Relaxed surfaces of CaMg2Pt (Cmcm)

Miller indices refer to the conventional cell with roughly a = 4.2 Å, b = 10.8 Å, c = 8.0 Å. A slab's termination, or an adsorbate's site, needn't be the most stable one. Unless it was free, the lattice is the bulk crystal's, which may come from another functional.

A (010) slab (4 Ca, 8 Mg and 4 Pt atoms), relaxed in r2SCAN:
16
Lattice="4.2572 0 0 0 8.0721 0 0 0 24.3827" pbc="T T F"
Ca 0 6.054 7.587
Mg 2.129 0.529 8.613
Mg 2.129 3.507 8.613
Pt 0 2.018 9.459
Pt 2.129 6.054 9.586
Mg 0 4.513 10.512
Mg 0 7.596 10.512
Ca 2.129 2.018 11.636
Ca 2.129 6.054 12.747
Mg 0 0.477 13.87
Mg 0 3.559 13.87
Pt 2.129 2.018 14.796
Pt 0 6.054 14.924
Mg 2.129 4.565 15.77
Mg 2.129 7.544 15.77
Ca 0 2.018 16.796

A (010) slab with H added as an adsorbate (8 Ca, 1 H, 16 Mg and 8 Pt atoms), relaxed in r2SCAN with the first 16 atoms held:
33
Lattice="-8.5143 0 0 -4.2572 -8.0721 0 0 0 24.3827" pbc="T T F"
Ca -8.514 -2.018 6.337
Ca -4.257 -2.018 6.337
Mg -10.643 -7.544 7.363
Mg -6.386 -7.544 7.363
Mg -10.643 -4.565 7.363
Mg -6.386 -4.565 7.363
Pt -8.514 -6.054 8.209
Pt -4.257 -6.054 8.209
Pt -6.386 -2.018 8.336
Pt -2.129 -2.018 8.336
Mg -8.514 -3.559 9.262
Mg -4.257 -3.559 9.262
Mg -8.514 -0.477 9.262
Mg -4.257 -0.477 9.262
Ca -10.643 -6.054 10.386
Ca -6.386 -6.054 10.386
Ca -6.386 -1.977 11.539
Ca -2.129 -2.035 11.499
Mg -8.493 -7.621 12.619
Mg -4.278 -7.621 12.619
Mg -8.45 -4.515 12.668
Mg -4.321 -4.515 12.668
Pt -10.643 -6.037 13.336
Pt -6.386 -6.088 13.61
Pt -8.491 -2.016 13.705
Pt -4.28 -2.016 13.705
Mg -2.129 -3.507 14.442
Mg -2.129 -0.561 14.522
Mg -6.386 -3.544 14.601
Mg -6.386 -0.536 14.617
Ca -8.674 -6.199 15.542
Ca -4.098 -6.199 15.542
H -10.643 -7.368 16.213

A (010) slab with H added as an adsorbate (8 Ca, 1 H, 16 Mg and 8 Pt atoms), relaxed in r2SCAN with the first 16 atoms held:
33
Lattice="-8.5143 0 0 -4.2572 -8.0721 0 0 0 24.3827" pbc="T T F"
Ca -8.514 -2.018 6.337
Ca -4.257 -2.018 6.337
Mg -10.643 -7.544 7.363
Mg -6.386 -7.544 7.363
Mg -10.643 -4.565 7.363
Mg -6.386 -4.565 7.363
Pt -8.514 -6.054 8.209
Pt -4.257 -6.054 8.209
Pt -6.386 -2.018 8.336
Pt -2.129 -2.018 8.336
Mg -8.514 -3.559 9.262
Mg -4.257 -3.559 9.262
Mg -8.514 -0.477 9.262
Mg -4.257 -0.477 9.262
Ca -10.643 -6.054 10.386
Ca -6.386 -6.054 10.386
Ca -6.373 -2.023 11.492
Ca -2.141 -2.023 11.492
Mg -8.514 -7.678 12.648
Mg -4.257 -7.583 12.616
Mg -8.514 -4.554 12.601
Mg -4.257 -4.501 12.607
Pt -10.637 -6.067 13.519
Pt -6.392 -6.067 13.519
Pt -8.514 -2.024 13.634
Pt -4.257 -2.096 13.885
Mg -6.452 -3.528 14.517
Mg -2.062 -3.528 14.517
Mg -6.422 -0.533 14.508
Mg -2.093 -0.533 14.508
H -4.257 -3.207 15.181
Ca -8.514 -6.117 15.536
Ca -4.257 -5.946 15.522

A (010) slab with CO added as an adsorbate (1 C, 8 Ca, 16 Mg, 1 O and 8 Pt atoms), relaxed in r2SCAN with the first 16 atoms held:
34
Lattice="-8.5143 0 0 -4.2572 -8.0721 0 0 0 24.3827" pbc="T T F"
Ca -8.514 -2.018 6.337
Ca -4.257 -2.018 6.337
Mg -10.643 -7.544 7.363
Mg -6.386 -7.544 7.363
Mg -10.643 -4.565 7.363
Mg -6.386 -4.565 7.363
Pt -8.514 -6.054 8.209
Pt -4.257 -6.054 8.209
Pt -6.386 -2.018 8.336
Pt -2.129 -2.018 8.336
Mg -8.514 -3.559 9.262
Mg -4.257 -3.559 9.262
Mg -8.514 -0.477 9.262
Mg -4.257 -0.477 9.262
Ca -10.643 -6.054 10.386
Ca -6.386 -6.054 10.386
Ca -6.399 -2.014 11.491
Ca -2.139 -1.998 11.516
Mg -8.509 -7.634 12.627
Mg -4.259 -7.596 12.637
Mg -8.499 -4.559 12.608
Mg -4.256 -4.522 12.593
Pt -10.644 -6.067 13.484
Pt -6.373 -6.072 13.491
Pt -8.502 -2.038 13.65
Pt -4.238 -2.042 13.862
Mg -6.464 -3.556 14.485
Mg -2.049 -3.546 14.453
Mg -6.51 -0.508 14.62
Mg -2.01 -0.52 14.627
C -4.455 -0.839 15.419
Ca -4.243 -5.898 15.497
Ca -8.509 -6.234 15.582
O -3.518 -0.346 16.132

A (010) slab with CO added as an adsorbate (1 C, 8 Ca, 16 Mg, 1 O and 8 Pt atoms), relaxed in r2SCAN with the first 16 atoms held:
34
Lattice="-8.5143 0 0 -4.2572 -8.0721 0 0 0 24.3827" pbc="T T F"
Ca -8.514 -2.018 6.337
Ca -4.257 -2.018 6.337
Mg -10.643 -7.544 7.363
Mg -6.386 -7.544 7.363
Mg -10.643 -4.565 7.363
Mg -6.386 -4.565 7.363
Pt -8.514 -6.054 8.209
Pt -4.257 -6.054 8.209
Pt -6.386 -2.018 8.336
Pt -2.129 -2.018 8.336
Mg -8.514 -3.559 9.262
Mg -4.257 -3.559 9.262
Mg -8.514 -0.477 9.262
Mg -4.257 -0.477 9.262
Ca -10.643 -6.054 10.386
Ca -6.386 -6.054 10.386
Ca -6.339 -2.003 11.474
Ca -2.176 -2.003 11.474
Mg -8.514 -4.6 12.545
Mg -4.257 -7.51 12.612
Mg -8.514 -7.71 12.684
Mg -4.257 -4.423 12.686
Pt -10.637 -6.056 13.533
Pt -6.391 -6.056 13.533
Pt -8.514 -2 13.482
Pt -4.257 -2.093 14.291
Mg -6.584 -3.529 14.456
Mg -1.93 -3.529 14.456
Mg -6.509 -0.513 14.513
Mg -2.005 -0.513 14.513
Ca -8.514 -6.231 15.519
Ca -4.257 -5.818 15.595
C -4.257 -2.917 15.977
O -4.257 -3.712 16.878

A (010) slab with CO added as an adsorbate (1 C, 8 Ca, 16 Mg, 1 O and 8 Pt atoms), relaxed in r2SCAN with the first 16 atoms held:
34
Lattice="-8.5143 0 0 -4.2572 -8.0721 0 0 0 24.3827" pbc="T T F"
Ca -8.514 -2.018 6.337
Ca -4.257 -2.018 6.337
Mg -10.643 -7.544 7.363
Mg -6.386 -7.544 7.363
Mg -10.643 -4.565 7.363
Mg -6.386 -4.565 7.363
Pt -8.514 -6.054 8.209
Pt -4.257 -6.054 8.209
Pt -6.386 -2.018 8.336
Pt -2.129 -2.018 8.336
Mg -8.514 -3.559 9.262
Mg -4.257 -3.559 9.262
Mg -8.514 -0.477 9.262
Mg -4.257 -0.477 9.262
Ca -10.643 -6.054 10.386
Ca -6.386 -6.054 10.386
Ca -6.346 -2.018 11.476
Ca -2.167 -2.018 11.476
Mg -4.257 -7.525 12.57
Mg -8.514 -4.583 12.57
Mg -8.514 -7.701 12.688
Mg -4.257 -4.407 12.688
Pt -10.643 -6.054 13.528
Pt -6.386 -6.054 13.528
Pt -8.515 -2.018 13.51
Pt -4.257 -2.018 14.289
Mg -6.531 -3.528 14.496
Mg -1.983 -3.528 14.497
Mg -6.531 -0.508 14.496
Mg -1.983 -0.508 14.497
Ca -8.514 -6.206 15.535
Ca -4.257 -5.902 15.535
C -4.258 -2.018 16.179
O -4.261 -2.018 17.345
